Relaxed structures from a DFT study of P substituting for Al at the coincidence interface of NiAl(110) with Ta-terminated WC-type TaN(0001)

They can include metastable forms and reference structures, such as a clean host or a free molecule. Learned potentials proposed many of the starting structures, and made any amorphous part.

A periodic cell (Al77N60Ni78PTa80), relaxed in r2SCAN with the first 66 atoms held:
296
Lattice="-8.5906 8.0993 0 -5.7271 -12.149 0 -0.0582 0.4346 23.472" pbc="T T T"
Ni -6.718 -8.091 0.208
Ni -8.602 -3.862 0.227
Ni -9.191 -7.837 0.317
Ni -6.102 -4.305 0.259
Ni -3.56 -4.176 0.258
Ni -12.082 -3.805 0.308
Ni -11.728 -0.152 0.332
Ni -0.564 -0.095 0.284
Ni -8.913 0.208 0.302
Ni -9.167 4.173 0.252
Ni -5.968 4.305 0.345
Al -4.942 -9.923 0.364
Al -4.818 -6.424 0.356
Al -10.448 -5.653 0.384
Al -2.179 -2.166 0.442
Al -10.343 -2.115 0.378
Al -7.555 -1.764 0.414
Al -1.997 1.885 0.4
Al -10.459 2.085 0.374
Al -7.443 2.376 0.408
Al -7.668 6.096 0.378
Al -4.993 -2.033 0.492
Ni -3.462 -0.178 0.512
Ni -6.156 0.343 0.475
Al -4.598 2.141 0.517
Al -7.687 -6.005 0.758
N -4.347 -6.405 20.047
N -5.057 -9.253 20.054
N -7.192 -7.238 20.104
N -9.377 -5.212 20.108
N -6.496 -4.389 20.088
N -3.619 -3.574 20.053
N -11.529 -3.186 20.069
N -8.662 -2.391 20.101
N -5.774 -1.571 20.094
N -2.891 -0.736 20.09
N -10.801 -0.348 20.075
N -7.946 0.446 20.101
N -5.075 1.257 20.11
N -2.199 2.089 20.079
N -10.095 2.502 20.054
N -7.24 3.281 20.074
N -4.354 4.089 20.077
N -9.35 5.323 20.077
N -6.504 6.116 20.08
N -8.64 8.171 20.066
Ta -6.258 -10.439 21.516
Ta -8.389 -8.433 21.543
Ta -5.473 -7.631 21.539
Ta -10.57 -6.49 21.504
Ta -4.807 -4.744 21.475
Ta -12.706 -4.4 21.525
Ta -6.971 -2.798 21.55
Ta -4.045 -1.955 21.532
Ta -12.017 -1.556 21.528
Ta -1.183 -1.141 21.531
Ta -9.159 -0.771 21.541
Ta -11.3 1.288 21.519
Ta -8.502 2.066 21.524
Ta -5.632 2.887 21.543
Ta -10.563 4.123 21.522
Ta -7.689 4.861 21.549
Ta -7.681 -5.612 21.599
Ta -9.924 -3.611 21.555
Ta -6.274 0.002 21.598
Ta -3.388 0.92 21.597
Ni -11.928 -1.97 2.344
Ni -6.304 -10.113 2.409
Al -4.821 -8.116 2.394
Ni -3.38 -6.103 2.35
Ni -11.886 -5.941 2.379
Al -4.807 -4.051 2.421
Al -13.406 -3.991 2.358
Al -1.966 -4.04 2.383
Al -10.445 -3.925 2.405
Ni -8.962 -1.93 2.432
Al -1.958 -0.012 2.427
Al -10.433 0.053 2.371
Ni -9.018 2.122 2.381
Al -7.608 4.178 2.387
Ni -9.122 6.113 2.385
Al -7.703 -8.07 2.475
Ni -6.168 -6.07 2.544
Al -7.586 -3.97 2.479
Ni -3.46 -2.01 2.515
Ni -6.224 -1.936 2.547
Al -7.605 0.13 2.452
Al -4.809 0.068 2.519
Ni -6.156 2.143 2.499
Ni -3.343 2.05 2.529
Al -4.762 4.151 2.464
Ni -9.133 -5.992 2.587
Ni -11.943 -3.956 4.388
Ni -3.362 -3.967 4.444
Al -13.376 -1.964 4.392
Al -10.485 -1.965 4.412
Ni -11.909 0.042 4.378
Ni -0.494 0.047 4.409
Al -10.497 2.09 4.401
Ni -9.068 4.122 4.4
Al -7.636 6.14 4.412
Al -7.648 -10.064 4.484
Ni -9.102 -8.026 4.529
Ni -6.221 -8.036 4.462
Al -10.545 -5.999 4.526
Al -7.649 -6.016 4.531
Al -4.745 -6.027 4.472
Ni -9.065 -3.996 4.49
Ni -6.206 -4.018 4.511
Al -7.643 -1.967 4.526
Al -4.81 -1.963 4.548
Al -1.922 -1.975 4.454
Ni -9.054 0.063 4.45
Ni -6.227 0.08 4.54
Ni -3.366 0.051 4.504
Al -7.647 2.105 4.484
Al -4.783 2.091 4.536
Ni -6.21 4.102 4.474
Ni -6.196 -10.028 6.439
Al -4.747 -8.023 6.426
Ni -3.325 -5.974 6.445
Al -13.378 -3.979 6.406
Ni -11.931 -1.97 6.417
Al -10.506 0.057 6.43
Al -7.634 -8.012 6.518
Ni -11.981 -6.006 6.516
Ni -6.187 -6.005 6.527
Al -10.528 -4.007 6.483
Al -4.779 -3.96 6.509
Ni -9.103 -1.982 6.506
Ni -3.319 -1.956 6.515
Al -7.666 0.055 6.542
Al -1.909 0.083 6.452
Ni -9.101 2.092 6.484
Ni -3.337 2.112 6.521
Al -10.488 4.124 6.459
Al -7.649 4.095 6.497
Ni -9.053 6.139 6.451
Ni -9.095 -6.019 6.579
Al -7.655 -3.99 6.551
Ni -6.241 -1.952 6.577
Al -4.78 0.067 6.557
Ni -6.22 2.063 6.56
Al -4.805 4.109 6.559
Ni -12.041 -4.035 8.446
Al -13.364 -1.946 8.441
Ni -11.915 0.016 8.424
Ni -0.481 0.123 8.401
Al -7.588 -9.981 8.525
Ni -6.115 -7.959 8.478
Al -4.733 -5.952 8.5
Ni -3.343 -3.914 8.53
Al -10.545 -2.036 8.512
Al -4.753 -1.892 8.548
Al -1.839 -1.898 8.483
Ni -9.165 0.006 8.519
Ni -3.25 0.11 8.518
Al -10.559 2.037 8.469
Al -7.69 2.018 8.546
Al -7.676 6.075 8.536
Ni -9.031 -8.005 8.58
Al -10.576 -6.073 8.575
Al -7.617 -5.952 8.583
Ni -9.149 -4.022 8.57
Ni -6.182 -3.929 8.58
Al -7.701 -1.972 8.586
Ni -6.232 0.062 8.622
Al -4.719 2.076 8.582
Ni -9.077 4.048 8.566
Ni -6.25 4.02 8.604
P -10.54 4.137 10.215
Ni -6.093 -9.774 10.485
Al -4.565 -7.92 10.473
Al -10.78 -4.226 10.517
Al -13.603 -4.065 10.453
Ni -12.014 -2.214 10.457
Al -10.575 -0.086 10.542
Al -1.858 0.228 10.533
Al -7.433 -7.771 10.551
Ni -5.974 -5.816 10.596
Ni -3.441 -5.673 10.609
Al -7.7 -4.016 10.578
Al -4.818 -3.585 10.605
Al -4.618 -0.13 10.58
Al -7.843 0.25 10.59
Ni -5.968 1.851 10.643
Al -7.594 3.68 10.632
Al -4.727 4.112 10.585
Ni -9.15 -5.972 10.697
Ni -9.177 -2.094 10.662
Ni -2.894 -1.954 10.687
Ni -6.422 -1.742 10.656
Ni -9.597 2.154 10.714
Ni -3.176 2.231 10.658
Ni -9.015 5.752 10.681
Ni -6.465 5.945 10.7
Ta -10.536 4.107 12.73
Ta -6.289 -10.53 12.825
Ta -11.987 -1.505 12.824
Ta -8.501 -8.456 12.907
Ta -5.635 -7.648 12.893
Ta -10.556 -6.403 12.898
Ta -7.683 -5.669 12.884
Ta -4.855 -4.876 12.924
Ta -12.633 -4.385 12.893
Ta -9.773 -3.56 12.893
Ta -6.979 -2.779 12.907
Ta -4.193 -1.99 12.872
Ta -1.233 -1.175 12.874
Ta -9.114 -0.723 12.908
Ta -6.279 0.064 12.895
Ta -3.429 0.859 12.887
Ta -11.258 1.283 12.869
Ta -8.334 2.086 12.889
Ta -5.573 2.916 12.915
Ta -7.666 4.974 12.954
N -5.077 -9.273 14.318
N -4.355 -6.442 14.349
N -9.347 -5.204 14.349
N -3.643 -3.593 14.299
N -11.481 -3.161 14.332
N -2.93 -0.768 14.323
N -10.789 -0.34 14.339
N -2.223 2.069 14.334
N -10.059 2.49 14.302
N -9.364 5.323 14.324
N -8.637 8.15 14.33
N -7.24 -7.248 14.363
N -6.504 -4.414 14.354
N -8.638 -2.359 14.361
N -5.798 -1.567 14.358
N -7.916 0.463 14.37
N -5.072 1.274 14.354
N -7.21 3.315 14.38
N -4.366 4.122 14.376
N -6.48 6.147 14.37
Ta -6.261 -10.477 15.748
Ta -11.987 -1.559 15.747
Ta -10.555 4.107 15.727
Ta -8.414 -8.453 15.779
Ta -5.548 -7.648 15.762
Ta -10.553 -6.414 15.785
Ta -7.695 -5.614 15.78
Ta -4.828 -4.807 15.764
Ta -12.699 -4.386 15.764
Ta -9.836 -3.58 15.773
Ta -6.976 -2.78 15.783
Ta -4.113 -1.972 15.757
Ta -1.253 -1.158 15.754
Ta -9.122 -0.747 15.779
Ta -6.26 0.057 15.783
Ta -3.399 0.861 15.771
Ta -11.27 1.274 15.752
Ta -8.408 2.089 15.771
Ta -5.546 2.894 15.788
Ta -7.694 4.923 15.785
N -5.067 -9.26 17.197
N -7.217 -7.233 17.22
N -4.351 -6.426 17.199
N -9.358 -5.207 17.225
N -6.504 -4.402 17.219
N -3.63 -3.584 17.193
N -11.508 -3.179 17.207
N -8.646 -2.373 17.224
N -5.781 -1.564 17.221
N -2.918 -0.752 17.21
N -10.795 -0.347 17.205
N -7.929 0.459 17.223
N -5.065 1.266 17.228
N -2.204 2.077 17.211
N -10.08 2.492 17.193
N -7.217 3.293 17.224
N -4.353 4.101 17.225
N -9.368 5.323 17.2
N -6.498 6.136 17.218
N -8.645 8.159 17.199
Ta -6.259 -10.467 18.642
Ta -5.544 -7.631 18.647
Ta -4.829 -4.796 18.635
Ta -12.704 -4.398 18.648
Ta -11.988 -1.56 18.643
Ta -1.246 -1.151 18.649
Ta -11.273 1.277 18.638
Ta -10.555 4.115 18.632
Ta -8.408 -8.448 18.663
Ta -10.557 -6.427 18.659
Ta -7.693 -5.614 18.682
Ta -9.842 -3.591 18.665
Ta -6.98 -2.778 18.669
Ta -4.109 -1.959 18.654
Ta -9.127 -0.758 18.663
Ta -6.26 0.051 18.679
Ta -3.396 0.867 18.672
Ta -8.414 2.076 18.655
Ta -5.548 2.88 18.67
Ta -7.696 4.916 18.657

A periodic cell (Al77N60Ni78PTa80), relaxed in r2SCAN with the first 66 atoms held:
296
Lattice="-8.5906 8.0993 0 -5.7271 -12.149 0 -0.0582 0.4346 23.472" pbc="T T T"
Ni -6.718 -8.091 0.208
Ni -8.602 -3.862 0.227
Ni -9.191 -7.837 0.317
Ni -6.102 -4.305 0.259
Ni -3.56 -4.176 0.258
Ni -12.082 -3.805 0.308
Ni -11.728 -0.152 0.332
Ni -0.564 -0.095 0.284
Ni -8.913 0.208 0.302
Ni -9.167 4.173 0.252
Ni -5.968 4.305 0.345
Al -4.942 -9.923 0.364
Al -4.818 -6.424 0.356
Al -10.448 -5.653 0.384
Al -2.179 -2.166 0.442
Al -10.343 -2.115 0.378
Al -7.555 -1.764 0.414
Al -1.997 1.885 0.4
Al -10.459 2.085 0.374
Al -7.443 2.376 0.408
Al -7.668 6.096 0.378
Al -4.993 -2.033 0.492
Ni -3.462 -0.178 0.512
Ni -6.156 0.343 0.475
Al -4.598 2.141 0.517
Al -7.687 -6.005 0.758
N -4.347 -6.405 20.047
N -5.057 -9.253 20.054
N -7.192 -7.238 20.104
N -9.377 -5.212 20.108
N -6.496 -4.389 20.088
N -3.619 -3.574 20.053
N -11.529 -3.186 20.069
N -8.662 -2.391 20.101
N -5.774 -1.571 20.094
N -2.891 -0.736 20.09
N -10.801 -0.348 20.075
N -7.946 0.446 20.101
N -5.075 1.257 20.11
N -2.199 2.089 20.079
N -10.095 2.502 20.054
N -7.24 3.281 20.074
N -4.354 4.089 20.077
N -9.35 5.323 20.077
N -6.504 6.116 20.08
N -8.64 8.171 20.066
Ta -6.258 -10.439 21.516
Ta -8.389 -8.433 21.543
Ta -5.473 -7.631 21.539
Ta -10.57 -6.49 21.504
Ta -4.807 -4.744 21.475
Ta -12.706 -4.4 21.525
Ta -6.971 -2.798 21.55
Ta -4.045 -1.955 21.532
Ta -12.017 -1.556 21.528
Ta -1.183 -1.141 21.531
Ta -9.159 -0.771 21.541
Ta -11.3 1.288 21.519
Ta -8.502 2.066 21.524
Ta -5.632 2.887 21.543
Ta -10.563 4.123 21.522
Ta -7.689 4.861 21.549
Ta -7.681 -5.612 21.599
Ta -9.924 -3.611 21.555
Ta -6.274 0.002 21.598
Ta -3.388 0.92 21.597
Ni -11.926 -1.965 2.345
Ni -6.293 -10.106 2.417
Al -4.814 -8.108 2.398
Ni -3.382 -6.092 2.353
Ni -11.878 -5.933 2.382
Al -13.398 -3.983 2.369
Al -4.807 -4.037 2.417
Al -1.962 -4.032 2.373
Al -10.442 -3.916 2.418
Ni -8.963 -1.916 2.433
Al -1.946 0.001 2.438
Al -10.434 0.064 2.371
Al -7.597 0.142 2.449
Ni -9.013 2.127 2.379
Al -7.597 4.188 2.376
Ni -9.118 6.122 2.383
Al -7.687 -8.059 2.48
Ni -6.163 -6.057 2.54
Al -7.588 -3.954 2.478
Ni -3.451 -1.999 2.514
Ni -6.216 -1.913 2.544
Al -4.79 0.084 2.525
Ni -3.323 2.07 2.534
Ni -6.14 2.154 2.492
Al -4.744 4.164 2.455
Ni -9.123 -5.975 2.59
Ni -3.354 -3.951 4.429
Ni -11.927 -3.936 4.417
Al -13.362 -1.943 4.408
Al -10.481 -1.936 4.415
Ni -11.906 0.071 4.384
Ni -9.043 0.102 4.445
Ni -0.467 0.061 4.442
Al -10.49 2.114 4.392
Ni -9.052 4.144 4.369
Ni -6.183 4.124 4.445
Al -7.614 6.164 4.412
Al -7.62 -10.048 4.508
Ni -9.082 -8.01 4.522
Ni -6.213 -8.01 4.468
Al -10.53 -5.973 4.53
Al -7.641 -5.99 4.53
Al -4.75 -6.001 4.473
Ni -9.062 -3.971 4.522
Ni -6.212 -3.989 4.497
Al -7.633 -1.942 4.519
Al -4.801 -1.936 4.544
Al -1.907 -1.949 4.453
Ni -6.212 0.102 4.541
Ni -3.341 0.072 4.529
Al -7.625 2.13 4.465
Al -4.761 2.108 4.533
Al -4.734 -7.98 6.43
Ni -3.319 -5.938 6.443
Ni -11.908 -1.916 6.432
Al -10.486 0.113 6.427
Al -7.598 4.136 6.443
Al -10.467 4.164 6.411
Ni -9.019 6.177 6.446
Ni -6.14 -9.991 6.484
Al -7.618 -7.995 6.523
Ni -11.943 -5.958 6.527
Ni -6.215 -5.967 6.545
Al -13.332 -3.937 6.463
Al -4.788 -3.929 6.462
Ni -9.087 -1.917 6.472
Ni -3.311 -1.915 6.509
Al -7.654 0.09 6.538
Al -1.868 0.117 6.487
Ni -9.064 2.135 6.454
Ni -6.204 2.085 6.546
Ni -3.326 2.137 6.537
Al -4.795 4.126 6.547
Ni -9.08 -6.007 6.56
Al -10.49 -3.965 6.551
Al -7.676 -3.951 6.591
Ni -6.24 -1.924 6.584
Al -4.762 0.093 6.566
Ni -3.347 -3.89 8.377
Ni -11.888 0.168 8.409
Ni -9.011 4.14 8.377
Al -7.572 -9.951 8.528
Ni -6.085 -7.955 8.48
Al -4.731 -5.909 8.492
Ni -11.975 -4.015 8.536
Al -13.247 -1.892 8.542
Al -10.512 -1.935 8.482
Al -1.821 -1.866 8.495
Ni -9.146 0.07 8.533
Ni -3.215 0.147 8.543
Ni -0.417 0.187 8.466
Al -10.509 2.136 8.46
Al -7.685 2.057 8.535
Al -7.666 6.143 8.54
Ni -9.041 -7.992 8.565
Al -10.565 -6.091 8.56
Al -7.631 -5.895 8.577
Ni -6.106 -3.894 8.551
Al -7.687 -1.966 8.57
Al -4.713 -1.848 8.563
Ni -6.237 0.088 8.608
Al -4.726 2.1 8.578
Ni -6.262 4.054 8.619
Ni -9.38 -4.001 8.928
Al -10.495 4.165 10.196
Ni -6.129 -9.738 10.5
Al -4.572 -7.923 10.461
Al -7.437 -7.789 10.519
Al -13.533 -3.846 10.501
Al -10.595 -0.191 10.541
Ni -6.006 -5.829 10.581
Ni -3.469 -5.745 10.591
Al -7.544 -3.968 10.567
Al -4.688 -3.609 10.56
Ni -6.322 -1.741 10.633
Al -4.632 -0.034 10.574
Al -7.815 0.25 10.591
Al -1.818 0.282 10.56
Ni -6.032 1.919 10.607
Ni -3.211 2.242 10.648
Al -7.739 3.716 10.598
Al -4.733 4.134 10.58
Ni -8.96 -5.946 10.692
Ni -11.357 -2.676 10.687
Ni -8.944 -1.986 10.668
Ni -2.913 -1.811 10.707
Ni -8.999 5.934 10.696
Ni -6.554 5.932 10.735
P -10.772 -4.721 10.759
Ni -9.631 2.018 10.764
Ta -9.796 -3.572 12.823
Ta -12.028 -1.52 12.817
Ta -10.569 4.095 12.823
Ta -6.302 -10.526 12.853
Ta -8.505 -8.447 12.896
Ta -5.64 -7.659 12.884
Ta -10.556 -6.423 12.909
Ta -7.659 -5.665 12.892
Ta -4.857 -4.874 12.913
Ta -12.648 -4.412 12.894
Ta -6.991 -2.766 12.908
Ta -4.198 -1.99 12.869
Ta -1.258 -1.187 12.886
Ta -9.128 -0.723 12.9
Ta -6.282 0.065 12.897
Ta -3.433 0.855 12.894
Ta -11.277 1.266 12.857
Ta -8.346 2.081 12.885
Ta -5.578 2.908 12.903
Ta -7.687 4.955 12.959
N -5.098 -9.28 14.326
N -4.366 -6.445 14.343
N -9.353 -5.206 14.335
N -3.66 -3.596 14.316
N -11.489 -3.17 14.304
N -8.654 -2.362 14.338
N -2.941 -0.77 14.331
N -10.814 -0.356 14.328
N -2.232 2.07 14.337
N -10.071 2.472 14.312
N -9.371 5.322 14.342
N -8.642 8.14 14.329
N -7.244 -7.25 14.364
N -6.51 -4.409 14.353
N -5.804 -1.567 14.358
N -7.926 0.461 14.368
N -5.077 1.273 14.356
N -7.216 3.307 14.381
N -4.371 4.119 14.371
N -6.488 6.128 14.371
Ta -11.996 -1.566 15.74
Ta -10.565 4.101 15.74
Ta -6.269 -10.481 15.754
Ta -8.419 -8.454 15.778
Ta -5.556 -7.65 15.762
Ta -10.558 -6.417 15.783
Ta -7.701 -5.614 15.779
Ta -4.837 -4.809 15.764
Ta -12.706 -4.394 15.762
Ta -9.843 -3.584 15.754
Ta -6.985 -2.782 15.779
Ta -4.122 -1.973 15.763
Ta -1.26 -1.162 15.763
Ta -9.134 -0.753 15.77
Ta -6.268 0.056 15.783
Ta -3.406 0.86 15.774
Ta -11.28 1.266 15.75
Ta -8.416 2.081 15.774
Ta -5.553 2.891 15.787
Ta -7.701 4.917 15.791
N -5.071 -9.262 17.197
N -7.221 -7.234 17.22
N -4.357 -6.429 17.197
N -9.363 -5.206 17.218
N -6.51 -4.403 17.219
N -3.637 -3.587 17.197
N -11.512 -3.183 17.199
N -8.654 -2.377 17.215
N -5.788 -1.566 17.221
N -2.924 -0.753 17.213
N -10.801 -0.353 17.201
N -7.936 0.455 17.221
N -5.071 1.265 17.228
N -2.209 2.076 17.213
N -10.087 2.486 17.196
N -7.221 3.289 17.225
N -4.357 4.099 17.223
N -9.372 5.32 17.206
N -6.502 6.132 17.217
N -8.648 8.155 17.201
Ta -6.261 -10.468 18.643
Ta -5.547 -7.632 18.647
Ta -4.832 -4.798 18.636
Ta -12.706 -4.399 18.647
Ta -11.991 -1.562 18.641
Ta -11.276 1.274 18.638
Ta -10.558 4.113 18.636
Ta -8.41 -8.449 18.663
Ta -10.558 -6.428 18.658
Ta -7.695 -5.614 18.681
Ta -9.845 -3.592 18.66
Ta -6.984 -2.779 18.667
Ta -4.112 -1.96 18.655
Ta -1.249 -1.152 18.653
Ta -9.13 -0.76 18.66
Ta -6.264 0.05 18.679
Ta -3.399 0.867 18.673
Ta -8.416 2.074 18.655
Ta -5.55 2.879 18.67
Ta -7.697 4.914 18.659

A periodic cell (Al77N60Ni78PTa80), relaxed in r2SCAN with the first 66 atoms held:
296
Lattice="-8.5906 8.0993 0 -5.7271 -12.149 0 -0.0582 0.4346 23.472" pbc="T T T"
Ni -6.718 -8.091 0.208
Ni -8.602 -3.862 0.227
Ni -9.191 -7.837 0.317
Ni -6.102 -4.305 0.259
Ni -3.56 -4.176 0.258
Ni -12.082 -3.805 0.308
Ni -11.728 -0.152 0.332
Ni -0.564 -0.095 0.284
Ni -8.913 0.208 0.302
Ni -9.167 4.173 0.252
Ni -5.968 4.305 0.345
Al -4.942 -9.923 0.364
Al -4.818 -6.424 0.356
Al -10.448 -5.653 0.384
Al -2.179 -2.166 0.442
Al -10.343 -2.115 0.378
Al -7.555 -1.764 0.414
Al -1.997 1.885 0.4
Al -10.459 2.085 0.374
Al -7.443 2.376 0.408
Al -7.668 6.096 0.378
Al -4.993 -2.033 0.492
Ni -3.462 -0.178 0.512
Ni -6.156 0.343 0.475
Al -4.598 2.141 0.517
Al -7.687 -6.005 0.758
N -4.347 -6.405 20.047
N -5.057 -9.253 20.054
N -7.192 -7.238 20.104
N -9.377 -5.212 20.108
N -6.496 -4.389 20.088
N -3.619 -3.574 20.053
N -11.529 -3.186 20.069
N -8.662 -2.391 20.101
N -5.774 -1.571 20.094
N -2.891 -0.736 20.09
N -10.801 -0.348 20.075
N -7.946 0.446 20.101
N -5.075 1.257 20.11
N -2.199 2.089 20.079
N -10.095 2.502 20.054
N -7.24 3.281 20.074
N -4.354 4.089 20.077
N -9.35 5.323 20.077
N -6.504 6.116 20.08
N -8.64 8.171 20.066
Ta -6.258 -10.439 21.516
Ta -8.389 -8.433 21.543
Ta -5.473 -7.631 21.539
Ta -10.57 -6.49 21.504
Ta -4.807 -4.744 21.475
Ta -12.706 -4.4 21.525
Ta -6.971 -2.798 21.55
Ta -4.045 -1.955 21.532
Ta -12.017 -1.556 21.528
Ta -1.183 -1.141 21.531
Ta -9.159 -0.771 21.541
Ta -11.3 1.288 21.519
Ta -8.502 2.066 21.524
Ta -5.632 2.887 21.543
Ta -10.563 4.123 21.522
Ta -7.689 4.861 21.549
Ta -7.681 -5.612 21.599
Ta -9.924 -3.611 21.555
Ta -6.274 0.002 21.598
Ta -3.388 0.92 21.597
Ni -3.392 -6.113 2.349
Ni -11.942 -1.976 2.349
Ni -6.308 -10.125 2.41
Al -4.835 -8.125 2.406
Ni -11.893 -5.956 2.38
Al -4.829 -4.067 2.409
Al -13.412 -4.002 2.361
Al -1.98 -4.05 2.371
Al -10.466 -3.934 2.408
Ni -8.987 -1.944 2.441
Al -10.451 0.042 2.384
Al -1.964 -0.025 2.428
Ni -9.029 2.113 2.374
Al -7.614 4.167 2.381
Ni -9.125 6.105 2.386
Al -7.716 -8.087 2.48
Ni -6.189 -6.087 2.546
Al -7.614 -3.985 2.478
Ni -6.251 -1.955 2.539
Ni -3.476 -2.02 2.512
Al -7.627 0.115 2.456
Al -4.829 0.051 2.514
Ni -3.352 2.029 2.53
Ni -6.172 2.126 2.495
Al -4.767 4.131 2.467
Ni -9.15 -6.009 2.583
Ni -11.956 -3.987 4.392
Ni -3.394 -3.997 4.412
Al -13.393 -1.989 4.407
Al -10.523 -1.985 4.438
Al -1.941 -2.003 4.441
Ni -11.939 0.027 4.411
Ni -0.502 0.014 4.416
Al -10.52 2.063 4.397
Ni -9.088 4.104 4.374
Al -7.641 6.112 4.416
Al -7.661 -10.1 4.483
Ni -6.252 -8.064 4.484
Al -4.779 -6.06 4.469
Al -10.562 -6.031 4.529
Al -7.677 -6.047 4.532
Ni -9.099 -4.018 4.488
Ni -6.244 -4.045 4.488
Al -7.676 -1.991 4.528
Al -4.847 -1.993 4.529
Ni -9.088 0.039 4.479
Ni -3.394 0.008 4.497
Ni -6.261 0.054 4.542
Al -7.671 2.078 4.478
Al -4.81 2.06 4.524
Ni -6.22 4.071 4.457
Ni -9.115 -8.057 4.554
Ni -6.225 -10.097 6.444
Ni -3.371 -6.019 6.432
Al -13.398 -4.037 6.416
Al -1.941 0.019 6.444
Al -10.528 4.076 6.405
Al -7.664 4.055 6.442
Ni -9.077 6.092 6.448
Al -4.804 -8.076 6.47
Ni -11.968 -6.069 6.549
Ni -6.236 -6.061 6.524
Al -10.561 -4.038 6.497
Al -7.679 -4.013 6.543
Al -4.845 -4.008 6.461
Ni -11.995 -2.017 6.469
Ni -9.135 -2.018 6.524
Ni -3.374 -1.997 6.484
Al -10.563 0.013 6.47
Ni -9.131 2.039 6.481
Ni -3.377 2.03 6.476
Al -7.687 -8.067 6.575
Ni -9.119 -6.04 6.565
Ni -6.271 -1.98 6.57
Al -7.706 0.02 6.552
Al -4.815 0.024 6.551
Ni -6.244 2.029 6.559
Al -4.797 4.063 6.592
Ni -3.421 -4.009 8.357
Ni -0.526 -0.025 8.393
Ni -9.105 4.019 8.394
Al -7.66 -10.098 8.464
Al -4.9 -10.125 8.542
Ni -6.188 -8.007 8.535
Al -4.765 -6.029 8.502
Ni -12.085 -4.065 8.472
Al -10.587 -2.081 8.528
Al -1.911 -1.998 8.471
Al -4.769 -1.932 8.55
Ni -12.005 -0.056 8.494
Ni -3.296 0.042 8.521
Al -10.608 1.995 8.491
Al -4.77 2.069 8.546
Al -7.709 6.024 8.531
Al -10.569 -6.145 8.581
Al -7.623 -5.941 8.559
Ni -9.158 -4.047 8.565
Ni -6.182 -3.961 8.59
Al -7.716 -2.003 8.587
Ni -9.225 -0.04 8.551
Ni -6.26 0.026 8.603
Al -7.756 1.969 8.555
Ni -6.36 3.983 8.562
Ni -8.794 -8.023 8.943
Al -2.014 -4.026 10.201
Al -4.68 -8.229 10.512
Al -10.769 -4.257 10.502
Al -13.626 -4.09 10.455
Ni -11.997 -2.298 10.516
Al -1.87 0.314 10.532
Ni -5.947 -5.832 10.618
Al -7.702 -4.03 10.576
Al -4.724 -3.635 10.571
Ni -6.381 -1.794 10.639
Al -10.644 -0.159 10.577
Al -4.676 -0.106 10.58
Al -7.853 0.16 10.589
Ni -6.118 1.87 10.584
Ni -3.506 2.083 10.615
Al -7.772 3.707 10.582
Al -4.902 4.08 10.56
Ni -6.873 -9.373 10.652
Ni -9.245 -6.037 10.711
Ni -3.512 -5.905 10.651
Ni -9.169 -2.117 10.661
Ni -2.902 -1.826 10.72
Ni -9.028 5.818 10.661
Ni -6.479 5.948 10.684
P -7.45 -7.324 10.785
Ni -9.62 1.997 10.759
Ta -6.195 -10.479 12.809
Ta -8.462 -8.433 12.829
Ta -10.524 4.119 12.824
Ta -5.59 -7.603 12.89
Ta -10.559 -6.406 12.905
Ta -7.676 -5.635 12.902
Ta -4.829 -4.851 12.939
Ta -12.612 -4.365 12.883
Ta -9.762 -3.564 12.886
Ta -6.967 -2.777 12.901
Ta -4.174 -1.991 12.868
Ta -11.951 -1.489 12.87
Ta -1.21 -1.161 12.86
Ta -9.106 -0.718 12.915
Ta -6.273 0.066 12.898
Ta -3.388 0.857 12.877
Ta -11.227 1.293 12.897
Ta -8.311 2.088 12.883
Ta -5.542 2.892 12.903
Ta -7.654 4.977 12.932
N -5.047 -9.251 14.325
N -7.226 -7.24 14.347
N -3.631 -3.583 14.323
N -11.464 -3.155 14.336
N -2.911 -0.765 14.319
N -5.047 1.271 14.346
N -2.186 2.078 14.299
N -10.038 2.49 14.324
N -9.34 5.341 14.329
N -8.616 8.163 14.317
N -4.332 -6.425 14.362
N -9.34 -5.201 14.355
N -6.491 -4.403 14.364
N -8.627 -2.355 14.36
N -5.784 -1.563 14.356
N -10.766 -0.328 14.365
N -7.901 0.469 14.372
N -7.191 3.317 14.368
N -4.347 4.12 14.352
N -6.467 6.148 14.362
Ta -6.247 -10.468 15.737
Ta -10.541 4.116 15.74
Ta -8.399 -8.451 15.755
Ta -5.536 -7.638 15.764
Ta -10.541 -6.414 15.78
Ta -7.685 -5.611 15.782
Ta -4.818 -4.799 15.775
Ta -12.686 -4.382 15.76
Ta -9.825 -3.577 15.774
Ta -6.965 -2.775 15.784
Ta -4.1 -1.964 15.761
Ta -11.972 -1.552 15.761
Ta -1.237 -1.149 15.75
Ta -9.108 -0.742 15.784
Ta -6.245 0.062 15.782
Ta -3.381 0.868 15.761
Ta -11.256 1.282 15.769
Ta -8.391 2.094 15.774
Ta -5.529 2.896 15.779
Ta -7.679 4.927 15.779
N -5.06 -9.254 17.198
N -7.21 -7.232 17.215
N -4.344 -6.422 17.205
N -9.35 -5.206 17.225
N -6.498 -4.398 17.223
N -3.621 -3.578 17.2
N -11.499 -3.178 17.209
N -8.637 -2.371 17.226
N -5.772 -1.56 17.222
N -2.908 -0.746 17.207
N -10.784 -0.344 17.213
N -7.918 0.463 17.225
N -5.054 1.27 17.223
N -2.194 2.083 17.201
N -10.068 2.497 17.202
N -7.204 3.297 17.22
N -4.341 4.101 17.216
N -9.356 5.329 17.201
N -6.489 6.138 17.214
N -8.636 8.164 17.194
Ta -6.255 -10.465 18.639
Ta -5.541 -7.629 18.648
Ta -4.825 -4.794 18.639
Ta -12.7 -4.397 18.646
Ta -11.984 -1.559 18.647
Ta -1.241 -1.147 18.648
Ta -11.268 1.279 18.644
Ta -10.549 4.119 18.637
Ta -8.403 -8.447 18.657
Ta -10.552 -6.427 18.657
Ta -7.689 -5.613 18.682
Ta -9.838 -3.591 18.666
Ta -6.976 -2.776 18.67
Ta -4.103 -1.955 18.655
Ta -9.121 -0.756 18.666
Ta -6.254 0.053 18.678
Ta -3.39 0.87 18.668
Ta -8.407 2.079 18.656
Ta -5.541 2.882 18.666
Ta -7.69 4.918 18.656
